Relaxed crystal structures

In2Ge3N4 (R-3m), relaxed in r2SCAN:
{"group": "R-3m", "cell": {"a": 3.221, "c": 44.181}, "sites": [["In", "6c", 0, 0, 0.0603], ["Ge", "3a", 0, 0, 0], ["Ge", "6c", 0, 0, 0.208], ["N", "6c", 0, 0, 0.1366], ["N", "6c", 0, 0, 0.2501]]}

In2Ge3N4 (P21/m), relaxed in r2SCAN:
{"group": "P2_1/m", "cell": {"a": 8.106, "b": 3.093, "c": 11.582, "beta": 94.01}, "sites": [["Ge", "2e", 0.556, 0.25, 0.1701], ["Ge", "2e", 0.7693, 0.25, 0.9475], ["Ge", "2e", 0.9564, 0.25, 0.1921], ["N", "2e", 0.7572, 0.25, 0.1056], ["N", "2e", 0.0252, 0.25, 0.7232], ["N", "2e", 0.5555, 0.25, 0.8796], ["N", "2e", 0.1279, 0.25, 0.0943], ["In", "2e", 0.1204, 0.75, 0.4349], ["In", "2e", 0.587, 0.25, 0.4093]]}

In2Ge3N4 (P-3m1), relaxed in r2SCAN:
{"group": "P-3m1", "cell": {"a": 3.298, "c": 14.613}, "sites": [["Ge", "1a", 0, 0, 0], ["N", "2d", "1/3", "2/3", 0.1058], ["In", "2d", "2/3", "1/3", 0.1803], ["N", "2d", "2/3", "1/3", 0.3251], ["Ge", "2d", "1/3", "2/3", 0.3883]]}

In2Ge3N4 (P21/m), relaxed in r2SCAN:
{"group": "P2_1/m", "cell": {"a": 8.097, "b": 3.086, "c": 44.273, "beta": 90.86}, "sites": [["Ge", "2e", 0.7996, 0.25, 0.1198], ["Ge", "2e", 0.0363, 0.25, 0.0634], ["Ge", "2e", 0.19, 0.25, 0.1298], ["Ge", "2e", 0.7134, 0.75, 0.0369], ["Ge", "2e", 0.4768, 0.75, 0.0934], ["Ge", "2e", 0.3234, 0.75, 0.027], ["Ge", "2e", 0.315, 0.25, 0.2781], ["Ge", "2e", 0.5516, 0.25, 0.2209], ["Ge", "2e", 0.7102, 0.25, 0.2868], ["Ge", "2e", 0.2304, 0.75, 0.1936], ["Ge", "2e", 0.9961, 0.75, 0.2496], ["Ge", "2e", 0.8367, 0.75, 0.1838], ["N", "2e", 0.0087, 0.25, 0.1044], ["N", "2e", 0.3183, 0.25, 0.0044], ["N", "2e", 0.8241, 0.25, 0.0474], ["N", "2e", 0.3722, 0.25, 0.1052], ["N", "2e", 0.5044, 0.75, 0.0524], ["N", "2e", 0.195, 0.75, 0.1523], ["N", "2e", 0.6892, 0.75, 0.1093], ["N", "2e", 0.141, 0.75, 0.0516], ["N", "2e", 0.5263, 0.25, 0.2624], ["N", "2e", 0.8286, 0.25, 0.1613], ["N", "2e", 0.3428, 0.25, 0.2036], ["N", "2e", 0.8946, 0.25, 0.2628], ["N", "2e", 0.0198, 0.75, 0.2087], ["N", "2e", 0.7247, 0.75, 0.3107], ["N", "2e", 0.2119, 0.75, 0.2632], ["N", "2e", 0.6586, 0.75, 0.2096], ["In", "2e", 0.9613, 0.75, 0.3404], ["In", "2e", 0.2852, 0.25, 0.3387], ["In", "2e", 0.592, 0.75, 0.3581], ["In", "2e", 0.8581, 0.25, 0.4014], ["In", "2e", 0.2458, 0.75, 0.4053], ["In", "2e", 0.5499, 0.25, 0.4419], ["In", "2e", 1.006, 0.75, 0.4625], ["In", "2e", 0.3079, 0.25, 0.4975]]}

In2Ge3N4 (P21/m), relaxed in r2SCAN:
{"group": "P2_1/m", "cell": {"a": 8.173, "b": 3.105, "c": 43.588, "beta": 91.45}, "sites": [["Ge", "2e", 0.807, 0.25, 0.1207], ["Ge", "2e", 0.0386, 0.25, 0.0634], ["Ge", "2e", 0.1965, 0.25, 0.1309], ["Ge", "2e", 0.7141, 0.75, 0.0374], ["Ge", "2e", 0.483, 0.75, 0.0948], ["Ge", "2e", 0.3255, 0.75, 0.0273], ["In", "2e", 0.3108, 0.25, 0.2869], ["Ge", "2e", 0.5516, 0.25, 0.2225], ["Ge", "2e", 0.7111, 0.25, 0.2876], ["Ge", "2e", 0.2287, 0.75, 0.1958], ["Ge", "2e", 0.9806, 0.75, 0.2516], ["Ge", "2e", 0.8365, 0.75, 0.1854], ["N", "2e", 0.0145, 0.25, 0.1052], ["N", "2e", 0.3202, 0.25, 0.0046], ["N", "2e", 0.8255, 0.25, 0.0478], ["N", "2e", 0.3793, 0.25, 0.1067], ["N", "2e", 0.5071, 0.75, 0.0531], ["N", "2e", 0.2038, 0.75, 0.1537], ["N", "2e", 0.6966, 0.75, 0.11], ["N", "2e", 0.1424, 0.75, 0.0516], ["N", "2e", 0.5272, 0.25, 0.2642], ["N", "2e", 0.8375, 0.25, 0.1627], ["N", "2e", 0.3332, 0.25, 0.2087], ["N", "2e", 0.8656, 0.25, 0.2583], ["N", "2e", 0.0217, 0.75, 0.2108], ["N", "2e", 0.7448, 0.75, 0.3116], ["N", "2e", 0.1394, 0.75, 0.2819], ["N", "2e", 0.6474, 0.75, 0.2081], ["In", "2e", 1.0178, 0.75, 0.329], ["Ge", "2e", 0.3325, 0.25, 0.3508], ["In", "2e", 0.6293, 0.75, 0.3581], ["In", "2e", 0.9011, 0.25, 0.3959], ["In", "2e", 0.2738, 0.75, 0.4089], ["In", "2e", 0.5973, 0.25, 0.4429], ["In", "2e", -0.0193, 0.75, 0.4617], ["In", "2e", 0.313, 0.25, 0.4906]]}

In2Ge3N4 (C2/m), relaxed in r2SCAN:
{"group": "C2/m", "cell": {"a": 88.116, "b": 3.091, "c": 8.088, "beta": 90.24}, "sites": [["Ge", "4i", 0.1898, 0, 0.7867], ["Ge", "4i", 0.2182, 0, 0.0296], ["Ge", "4i", 0.1848, 0, 0.1764], ["Ge", "4i", 0.2315, 0.5, 0.7096], ["Ge", "4i", 0.2031, 0.5, 0.4669], ["Ge", "4i", 0.2365, 0.5, 0.3204], ["Ge", "4i", 0.1102, 0, 0.2858], ["Ge", "4i", 0.139, 0, 0.5283], ["Ge", "4i", 0.1059, 0, 0.6802], ["Ge", "4i", 0.1527, 0.5, 0.2102], ["Ge", "4i", 0.1246, 0.5, 0.9704], ["Ge", "4i", 0.1577, 0.5, 0.8172], ["N", "4i", 0.1975, 0, 0.9976], ["N", "4i", 0.2478, 0, 0.3175], ["N", "4i", 0.2262, 0, 0.819], ["N", "4i", 0.1972, 0, 0.3611], ["N", "4i", 0.2237, 0.5, 0.4989], ["N", "4i", 0.1735, 0.5, 0.1791], ["N", "4i", 0.1951, 0.5, 0.6776], ["N", "4i", 0.2241, 0.5, 0.1355], ["N", "4i", 0.1182, 0, 0.4987], ["N", "4i", 0.169, 0, 0.8114], ["N", "4i", 0.1478, 0, 0.3215], ["N", "4i", 0.1179, 0, 0.8676], ["N", "4i", 0.1452, 0.5, 0.9979], ["N", "4i", 0.0939, 0.5, 0.6928], ["N", "4i", 0.1178, 0.5, 0.1848], ["N", "4i", 0.1447, 0.5, 0.6366], ["In", "4i", 0.0793, 0.5, 0.9279], ["In", "4i", 0.0798, 0, 0.2504], ["In", "4i", 0.07, 0.5, 0.5546], ["In", "4i", 0.0488, 0, 0.8231], ["In", "4i", 0.0445, 0, 0.2181], ["In", "4i", 0.029, 0.5, 0.5368], ["In", "4i", 0.0187, 0.5, -0.0209], ["In", "4i", 0.0029, 0, 0.3009]]}

In2Ge3N4 (P-1), relaxed in r2SCAN:
{"group": "P-1", "cell": {"a": 8.073, "b": 6.085, "c": 12.248, "alpha": 97.32, "beta": 102.46, "gamma": 89.81}, "sites": [["Ge", "2i", 0.6014, 0.1716, 0.1714], ["Ge", "2i", 0.6011, 0.6615, 0.1706], ["Ge", "2i", 0.7528, 0.1101, 0.9403], ["Ge", "2i", 0.7565, 0.6116, 0.9443], ["Ge", "2i", 0.9877, 0.1738, 0.1863], ["Ge", "2i", 0.9906, 0.6726, 0.1885], ["N", "2i", 0.7767, 0.1468, 0.0933], ["N", "2i", 0.7805, 0.6516, 0.0968], ["N", "2i", -0.0225, 0.0524, 0.7216], ["N", "2i", -0.013, 0.5541, 0.7197], ["N", "2i", 0.5279, 0.0923, 0.8663], ["N", "2i", 0.5302, 0.5971, 0.883], ["N", "2i", 0.1508, 0.1518, 0.103], ["N", "2i", 0.1506, 0.6505, 0.1025], ["In", "2i", 0.2767, 0.4769, 0.4026], ["In", "2i", 0.8364, 0.9806, 0.3951], ["In", "2i", 0.3029, 0.9731, 0.3849], ["In", "2i", 0.7706, 0.4712, 0.3617]]}

In2Ge3N4 (P21/m), relaxed in r2SCAN:
{"group": "P2_1/m", "cell": {"a": 8.04, "b": 3.085, "c": 45.451, "beta": 89.5}, "sites": [["Ge", "2e", 0.7832, 0.25, 0.1174], ["Ge", "2e", 0.0285, 0.25, 0.0622], ["Ge", "2e", 0.1729, 0.25, 0.1269], ["Ge", "2e", 0.7094, 0.75, 0.0359], ["Ge", "2e", 0.4639, 0.75, 0.091], ["Ge", "2e", 0.3194, 0.75, 0.0263], ["Ge", "2e", 0.2823, 0.25, 0.2732], ["Ge", "2e", 0.5215, 0.25, 0.2152], ["Ge", "2e", 0.6681, 0.25, 0.2794], ["Ge", "2e", 0.2035, 0.75, 0.189], ["Ge", "2e", 0.9633, 0.75, 0.2445], ["Ge", "2e", 0.8136, 0.75, 0.1796], ["N", "2e", 0.9947, 0.25, 0.1021], ["N", "2e", 0.3168, 0.25, 0.0043], ["N", "2e", 0.8183, 0.25, 0.0463], ["N", "2e", 0.3576, 0.25, 0.1026], ["N", "2e", 0.4976, 0.75, 0.0511], ["N", "2e", 0.175, 0.75, 0.1488], ["N", "2e", 0.6738, 0.75, 0.1071], ["N", "2e", 0.1347, 0.75, 0.0506], ["N", "2e", 0.4897, 0.25, 0.255], ["N", "2e", 0.8111, 0.25, 0.1576], ["N", "2e", 0.3131, 0.25, 0.1989], ["N", "2e", 0.8582, 0.25, 0.2569], ["N", "2e", 0.9921, 0.75, 0.2045], ["N", "2e", 0.6612, 0.75, 0.3028], ["N", "2e", 0.1723, 0.75, 0.2604], ["N", "2e", 0.6292, 0.75, 0.2039], ["In", "2e", 0.8449, 0.75, 0.341], ["In", "2e", 0.3921, 0.75, 0.3269], ["In", "2e", 0.1509, 0.25, 0.3795], ["In", "2e", 0.575, 0.25, 0.3822], ["In", "2e", 0.3846, 0.75, 0.4347], ["In", "2e", 0.8635, 0.75, 0.4231], ["In", "2e", 0.0945, 0.25, 0.4724], ["In", "2e", 0.6474, 0.25, 0.4792]]}

In2Ge3N4 (C2/m), no spin, relaxed in r2SCAN:
{"group": "C2/m", "cell": {"a": 43.378, "b": 3.09, "c": 8.151, "beta": 89.94}, "sites": [["Ge", "4i", 0.1263, 0, 0.7939], ["Ge", "4i", 0.1851, 0, 0.0327], ["Ge", "4i", 0.1179, 0, 0.186], ["Ge", "4i", 0.2124, 0.5, 0.7136], ["Ge", "4i", 0.1553, 0.5, 0.4768], ["Ge", "4i", 0.2224, 0.5, 0.3218], ["N", "4i", 0.1428, 0, 1.0049], ["N", "4i", 0.2454, 0, 0.3164], ["N", "4i", 0.2023, 0, 0.825], ["N", "4i", 0.1419, 0, 0.3738], ["N", "4i", 0.1971, 0.5, 0.5027], ["N", "4i", 0.0935, 0.5, 0.1995], ["N", "4i", 0.1413, 0.5, 0.6904], ["N", "4i", 0.1966, 0.5, 0.1405], ["In", "4i", 0.0651, 0.5, 0.4386], ["In", "4i", 0.0644, 0, 0.7626], ["In", "4i", 0.0455, 0.5, 0.063], ["In", "4i", 0.004, 0, 0.3152]]}

In2Ge3N4 (C2/m), relaxed in r2SCAN:
{"group": "C2/m", "cell": {"a": 70.709, "b": 3.036, "c": 5.254, "beta": 95.7}, "sites": [["In", "4i", 0.0126, 0, 0.2667], ["In", "4i", 0.0357, 0, 0.7977], ["In", "4i", 0.0611, 0, 0.3314], ["In", "4i", 0.4193, 0, 0.1434], ["Ge", "4i", 0.1391, 0, -0.0655], ["Ge", "4i", 0.18, 0, 0.6557], ["Ge", "4i", 0.2209, 0, 0.3771], ["Ge", "4i", 0.2791, 0, 0.1229], ["Ge", "4i", 0.32, 0, 0.8443], ["Ge", "4i", 0.3609, 0, 0.5658], ["N", "4i", 0.1307, 0, 0.2566], ["N", "4i", 0.1656, 0, -0.0303], ["N", "4i", 0.1944, 0, 0.3417], ["N", "4i", 0.2291, 0, 0.0547], ["N", "4i", 0.2709, 0, 0.4453], ["N", "4i", 0.3056, 0, 0.1583], ["N", "4i", 0.3344, 0, 0.5303], ["N", "4i", 0.3693, 0, 0.2434]]}
